Relaxed structures from a DFT study of one Cr atom on free-standing monolayer 1H-MoSe2 with a vacancy of one Mo and all its six Se neighbours

They can include metastable forms and reference structures, such as a clean host or a free molecule. Learned potentials proposed many of the starting structures, and made any amorphous part.

A slab (CrMo26Se48, net moment 4 μB), relaxed in r2SCAN+rVV10:
75
Lattice="14.8664 8.5831 0 -14.8664 8.5831 0 0 0 17" pbc="T T F"
Se -10.048 7.609 6.74
Se 10.043 7.609 6.739
Se -8.323 10.483 6.748
Se 8.32 10.483 6.748
Se -1.628 10.57 6.746
Se 1.624 10.571 6.748
Se -4.915 4.722 6.752
Se -1.571 4.685 6.756
Se 1.567 4.683 6.756
Se 4.912 4.723 6.751
Se -8.249 4.762 6.765
Se 8.246 4.762 6.764
Se -6.642 7.626 6.771
Se -3.286 7.619 6.777
Se 3.282 7.618 6.777
Se 6.638 7.627 6.771
Se -0.002 7.654 6.77
Se -4.958 10.504 6.763
Se 4.955 10.503 6.763
Se -3.271 13.447 6.751
Se 3.268 13.446 6.752
Se -0.002 13.797 6.88
Se -2.946 1.719 6.982
Se 2.943 1.719 6.983
Mo -9.999 11.391 8.348
Mo 9.997 11.39 8.349
Mo -6.591 5.699 8.419
Mo -3.279 5.672 8.411
Mo -0.002 5.747 8.446
Mo 3.276 5.671 8.411
Mo 6.587 5.699 8.418
Mo -8.335 8.595 8.406
Mo -4.962 8.585 8.415
Mo -1.633 8.632 8.424
Mo 1.629 8.632 8.424
Mo 4.959 8.585 8.415
Mo 8.331 8.594 8.407
Mo -6.635 11.438 8.418
Mo 6.632 11.438 8.419
Mo -3.284 11.475 8.407
Mo 3.282 11.475 8.408
Mo -0.004 11.584 8.356
Mo -4.961 14.3 8.428
Mo 4.958 14.3 8.429
Mo -1.862 14.681 8.447
Mo 1.857 14.681 8.447
Mo -1.202 2.916 8.503
Mo 1.198 2.915 8.504
Mo -11.795 8.158 8.473
Mo 11.79 8.159 8.472
Cr -0.005 17.067 9.289
Se -4.905 4.684 10.037
Se 4.902 4.684 10.037
Se -8.361 10.489 10.038
Se 8.358 10.488 10.039
Se -1.608 10.599 10.048
Se 1.603 10.6 10.047
Se -1.601 4.709 10.128
Se 1.598 4.708 10.128
Se -8.242 4.757 10.078
Se 8.239 4.757 10.077
Se -10.025 7.624 10.103
Se -6.644 7.633 10.055
Se -3.295 7.617 10.056
Se 3.291 7.616 10.056
Se 6.64 7.633 10.055
Se 10.021 7.623 10.103
Se -0.002 7.678 10.09
Se -4.95 10.504 10.064
Se 4.948 10.503 10.064
Se -3.248 13.433 10.085
Se 3.245 13.433 10.086
Se -12.913 9.705 10.218
Se 12.904 9.708 10.217
Se -0.002 14.742 10.261

A slab (CrMo26Se48), relaxed in r2SCAN+rVV10:
75
Lattice="14.8664 8.5831 0 -14.8664 8.5831 0 0 0 17" pbc="T T F"
Se 2.96 1.807 6.815
Se 1.568 4.745 6.799
Se -8.306 4.817 6.808
Se -4.933 4.751 6.789
Se 4.882 4.757 6.832
Se 8.231 4.803 6.83
Se -3.313 7.637 6.828
Se -10.086 7.7 6.809
Se -6.664 7.66 6.811
Se -0.025 7.67 6.83
Se 3.266 7.674 6.824
Se 6.616 7.666 6.828
Se -8.377 10.522 6.821
Se -4.995 10.534 6.824
Se 8.305 10.512 6.789
Se -1.66 10.593 6.832
Se 1.584 10.61 6.821
Se 4.92 10.556 6.811
Se -3.307 13.468 6.799
Se 3.174 13.501 6.81
Se -0.066 13.733 6.815
Se -1.592 4.65 6.852
Se 10.063 7.669 6.852
Se -2.861 1.673 7.039
Mo -4.893 2.847 8.396
Mo 4.787 2.83 8.467
Mo 1.32 2.901 8.459
Mo -6.626 5.735 8.456
Mo -3.302 5.686 8.465
Mo -0.017 5.741 8.492
Mo 3.251 5.74 8.472
Mo 6.568 5.74 8.475
Mo -10 5.795 8.453
Mo 9.905 5.76 8.492
Cr -14.659 8.488 8.528
Mo -11.826 8.487 8.45
Mo -8.354 8.614 8.458
Mo -4.994 8.604 8.467
Mo -1.668 8.641 8.474
Mo 4.937 8.639 8.467
Mo 8.311 8.632 8.465
Mo 1.612 8.666 8.474
Mo -6.681 11.47 8.474
Mo -3.327 11.513 8.472
Mo 3.249 11.543 8.459
Mo 6.606 11.486 8.456
Mo -0.038 11.638 8.467
Mo -1.835 14.606 8.46
Mo 1.623 14.615 8.45
Mo -1.164 2.804 8.589
Mo 11.876 8.222 8.589
Se 2.957 1.801 10.103
Se -4.945 4.716 10.084
Se 1.584 4.731 10.148
Se -8.312 4.821 10.096
Se 4.882 4.753 10.11
Se 8.219 4.792 10.133
Se -3.324 7.632 10.111
Se -10.093 7.699 10.099
Se -6.67 7.652 10.106
Se -0.022 7.685 10.133
Se 3.27 7.677 10.117
Se 6.614 7.678 10.111
Se -8.381 10.511 10.11
Se -4.995 10.528 10.117
Se 8.328 10.541 10.084
Se -1.657 10.594 10.11
Se 1.592 10.618 10.11
Se 4.923 10.566 10.106
Se -3.286 13.461 10.149
Se 3.172 13.508 10.099
Se -0.062 13.738 10.103
Se -1.467 0.869 10.211
Se -1.628 4.667 10.157
Se 10.03 7.693 10.157

A slab (CrMo26Se48, net moment 2 μB), relaxed in r2SCAN+rVV10:
75
Lattice="14.8664 8.5831 0 -14.8664 8.5831 0 0 0 17" pbc="T T F"
Se -2.99 1.74 6.855
Se 2.988 1.74 6.855
Se -4.91 4.718 6.86
Se -1.606 4.65 6.856
Se 1.603 4.65 6.856
Se 4.908 4.718 6.859
Se -8.273 4.79 6.852
Se 8.27 4.79 6.852
Se -6.628 7.637 6.854
Se -3.289 7.631 6.854
Se -0.001 7.63 6.852
Se 3.286 7.631 6.854
Se 6.626 7.637 6.854
Se -10.051 7.67 6.857
Se 10.049 7.67 6.857
Se -8.339 10.498 6.859
Se -4.953 10.526 6.854
Se 4.951 10.526 6.854
Se 8.337 10.498 6.859
Se -1.62 10.578 6.859
Se 1.618 10.578 6.859
Se -3.213 13.475 6.856
Se 3.21 13.474 6.856
Se -0.001 13.73 6.855
Cr 0 0.016 8.504
Mo -4.819 2.796 8.5
Mo -1.381 2.754 8.501
Mo 1.379 2.754 8.5
Mo 4.816 2.796 8.5
Mo -6.595 5.711 8.5
Mo -3.271 5.691 8.5
Mo -0.001 5.681 8.5
Mo 3.268 5.691 8.5
Mo 6.592 5.711 8.5
Mo -9.96 5.764 8.5
Mo 9.958 5.765 8.5
Mo -11.808 8.423 8.501
Mo 11.805 8.423 8.501
Mo -8.317 8.592 8.5
Mo -4.957 8.598 8.5
Mo -1.638 8.623 8.5
Mo 1.636 8.623 8.5
Mo 4.954 8.598 8.5
Mo 8.315 8.592 8.5
Mo -6.638 11.46 8.5
Mo -3.282 11.512 8.5
Mo 3.279 11.511 8.5
Mo 6.635 11.46 8.5
Mo -0.001 11.617 8.5
Mo -1.683 14.618 8.501
Mo 1.68 14.618 8.501
Se -2.991 1.74 10.147
Se 2.989 1.74 10.146
Se -4.91 4.719 10.141
Se -1.606 4.651 10.145
Se 1.603 4.651 10.144
Se 4.908 4.718 10.14
Se -8.273 4.79 10.148
Se 8.27 4.79 10.148
Se -6.628 7.637 10.146
Se -3.289 7.631 10.146
Se -0.001 7.63 10.148
Se 3.286 7.631 10.146
Se 6.626 7.637 10.146
Se -10.051 7.67 10.144
Se 10.048 7.67 10.144
Se -8.339 10.497 10.141
Se -4.953 10.526 10.146
Se 4.951 10.526 10.146
Se 8.337 10.497 10.141
Se -1.621 10.577 10.141
Se 1.618 10.577 10.141
Se -3.213 13.474 10.144
Se 3.211 13.474 10.144
Se -0.001 13.73 10.146

A slab (CrMo26Se48), relaxed in r2SCAN+rVV10:
75
Lattice="14.8664 8.5831 0 -14.8664 8.5831 0 0 0 17" pbc="T T F"
Se -1.607 4.961 6.707
Se -2.865 1.711 6.824
Se 1.548 4.772 6.772
Se 4.934 4.755 6.817
Se -9.967 7.584 6.839
Se 6.627 7.644 6.85
Se 9.93 7.598 6.763
Se -3.282 7.739 6.842
Se 0.022 7.785 6.834
Se -8.283 10.489 6.84
Se -4.862 4.734 6.856
Se -8.194 4.757 6.874
Se 8.269 4.777 6.864
Se 3.303 7.649 6.857
Se -6.592 7.654 6.873
Se 5.001 10.524 6.877
Se 8.407 10.486 6.865
Se -4.908 10.582 6.863
Se 1.674 10.627 6.887
Se -1.586 10.653 6.883
Se 3.328 13.439 6.886
Se -3.192 13.517 6.882
Se 0.054 13.737 6.997
Se 2.957 1.715 7.392
Cr -1.003 0.629 8.246
Mo 4.93 2.858 8.425
Mo 1.054 3.075 8.44
Mo -1.38 3.236 8.416
Mo -4.735 2.8 8.48
Mo -6.532 5.71 8.509
Mo 3.275 5.68 8.473
Mo 6.592 5.727 8.499
Mo -3.26 5.806 8.481
Mo 9.938 5.757 8.517
Mo -0.003 5.869 8.484
Mo 11.53 8.313 8.475
Mo -8.295 8.59 8.514
Mo 4.978 8.592 8.507
Mo 8.322 8.568 8.502
Mo -4.926 8.661 8.507
Mo -1.627 8.705 8.51
Mo 1.672 8.674 8.511
Mo 6.713 11.43 8.518
Mo -6.611 11.456 8.512
Mo 3.354 11.508 8.55
Mo -3.255 11.567 8.533
Mo -9.84 5.695 8.572
Mo -11.549 8.091 8.619
Mo 0.051 11.603 8.557
Mo 1.947 14.476 8.649
Mo -1.742 14.614 8.566
Se -13.92 8.256 9.198
Se -2.83 1.733 10.019
Se -4.835 4.72 10.125
Se 4.905 4.708 10.118
Se 3.307 7.61 10.136
Se -6.578 7.656 10.144
Se -8.338 10.51 10.133
Se 8.441 10.485 10.132
Se -8.138 4.733 10.19
Se 1.563 4.707 10.166
Se 8.253 4.781 10.155
Se -1.594 4.893 10.206
Se 6.631 7.635 10.154
Se 9.955 7.622 10.235
Se -3.279 7.708 10.156
Se 0.019 7.75 10.168
Se 5.029 10.492 10.172
Se -4.928 10.565 10.17
Se -1.605 10.614 10.18
Se 1.678 10.576 10.188
Se -3.231 13.498 10.201
Se 0.023 13.608 10.193
Se -9.887 7.594 10.291
Se 3.391 13.372 10.293

A slab (CrMo26Se48), relaxed in r2SCAN+rVV10:
75
Lattice="14.8664 8.5831 0 -14.8664 8.5831 0 0 0 17" pbc="T T F"
Se 2.981 1.788 6.845
Se 1.551 4.746 6.808
Se -5.022 4.782 6.815
Se -10.112 7.691 6.845
Se -6.712 7.673 6.848
Se 3.242 7.669 6.85
Se 13.613 9.304 6.786
Se 8.224 10.544 6.819
Se 4.869 10.559 6.846
Se -3.335 13.446 6.807
Se 3.151 13.494 6.844
Se -0.057 13.69 6.843
Se -1.694 4.474 6.885
Se -8.357 4.825 6.851
Se 4.873 4.766 6.862
Se 8.238 4.839 6.857
Se -3.355 7.596 6.867
Se -0.073 7.61 6.858
Se 6.612 7.691 6.865
Se 10.143 7.807 6.884
Se -8.383 10.534 6.851
Se -5.021 10.523 6.851
Se -1.691 10.562 6.862
Se 1.553 10.575 6.85
Mo -0.939 2.617 8.5
Mo 4.793 2.837 8.499
Mo 1.381 2.922 8.5
Mo -5.096 2.954 8.5
Mo -3.386 5.627 8.5
Mo -0.08 5.654 8.5
Mo 3.232 5.743 8.499
Mo -10.031 5.791 8.498
Mo -6.683 5.755 8.499
Mo 6.562 5.759 8.498
Mo 9.93 5.82 8.499
Mo 12.129 8.085 8.499
Cr -14.542 8.396 8.499
Mo -11.829 8.467 8.499
Mo -8.384 8.626 8.499
Mo -5.032 8.594 8.5
Mo -1.706 8.604 8.5
Mo 1.575 8.629 8.498
Mo 4.91 8.644 8.498
Mo 8.303 8.698 8.499
Mo -6.687 11.487 8.499
Mo -3.357 11.495 8.5
Mo 3.206 11.528 8.497
Mo 6.543 11.493 8.498
Mo -0.059 11.596 8.498
Mo -1.84 14.506 8.498
Mo 1.619 14.593 8.498
Se -1.693 4.474 10.116
Se -8.358 4.824 10.146
Se 4.873 4.766 10.135
Se 8.238 4.839 10.141
Se -3.355 7.596 10.133
Se -0.072 7.611 10.141
Se 3.243 7.669 10.146
Se 6.611 7.691 10.131
Se 10.143 7.807 10.115
Se -8.384 10.534 10.147
Se -5.021 10.523 10.148
Se -1.69 10.563 10.136
Se 1.554 10.575 10.145
Se 4.868 10.559 10.149
Se 2.982 1.788 10.155
Se 1.552 4.747 10.191
Se -5.023 4.782 10.185
Se -10.111 7.689 10.152
Se -6.712 7.673 10.151
Se 13.614 9.303 10.214
Se 8.222 10.544 10.179
Se -3.335 13.447 10.191
Se 3.151 13.493 10.151
Se -0.057 13.689 10.153

A slab (Mo26Se48, net moment 2 μB), relaxed in r2SCAN+rVV10:
74
Lattice="14.8664 8.5831 0 -14.8664 8.5831 0 0 0 17" pbc="T T F"
Se -1.611 4.737 6.815
Se 1.589 4.737 6.815
Se -8.237 4.766 6.846
Se 8.216 4.766 6.846
Se -9.974 7.62 6.807
Se -6.617 7.63 6.85
Se -3.296 7.647 6.849
Se 3.275 7.647 6.849
Se 6.596 7.629 6.85
Se 9.953 7.62 6.807
Se -0.01 7.678 6.848
Se -3.301 13.438 6.815
Se 3.281 13.438 6.815
Se -2.989 1.736 6.921
Se 2.967 1.735 6.921
Se -4.902 4.712 6.861
Se 4.881 4.712 6.861
Se -8.355 10.483 6.855
Se -4.975 10.519 6.85
Se 4.954 10.519 6.851
Se 8.334 10.483 6.854
Se -1.635 10.594 6.858
Se 1.614 10.595 6.858
Se -0.01 13.761 6.942
Mo 4.818 2.789 8.5
Mo -1.378 2.954 8.5
Mo 1.355 2.954 8.5
Mo -9.911 5.736 8.5
Mo -6.578 5.707 8.5
Mo -3.271 5.716 8.5
Mo -0.011 5.74 8.5
Mo 3.25 5.716 8.5
Mo 6.558 5.707 8.5
Mo 9.89 5.736 8.5
Mo -11.63 8.29 8.5
Mo 11.608 8.292 8.5
Mo -8.3 8.578 8.5
Mo -4.962 8.598 8.5
Mo -1.655 8.647 8.5
Mo 1.634 8.647 8.5
Mo 4.941 8.598 8.5
Mo 8.279 8.579 8.5
Mo -6.663 11.442 8.5
Mo 6.643 11.442 8.5
Mo 10.026 11.372 8.5
Mo -3.313 11.507 8.5
Mo 3.292 11.507 8.5
Mo -0.011 11.612 8.5
Mo -1.9 14.556 8.5
Mo 1.88 14.555 8.5
Se -2.99 1.737 10.079
Se 2.968 1.736 10.078
Se -4.902 4.712 10.138
Se 4.881 4.712 10.138
Se -6.616 7.63 10.149
Se -3.296 7.647 10.15
Se 3.275 7.647 10.15
Se 6.595 7.629 10.149
Se -8.355 10.483 10.145
Se -4.975 10.519 10.149
Se 4.954 10.519 10.148
Se 8.333 10.483 10.146
Se -1.635 10.594 10.142
Se 1.614 10.595 10.141
Se -0.01 13.76 10.058
Se -1.611 4.738 10.185
Se 1.589 4.738 10.185
Se -8.236 4.766 10.153
Se 8.216 4.766 10.153
Se -9.973 7.62 10.193
Se 9.952 7.62 10.193
Se -0.01 7.678 10.151
Se -3.301 13.438 10.184
Se 3.281 13.438 10.185
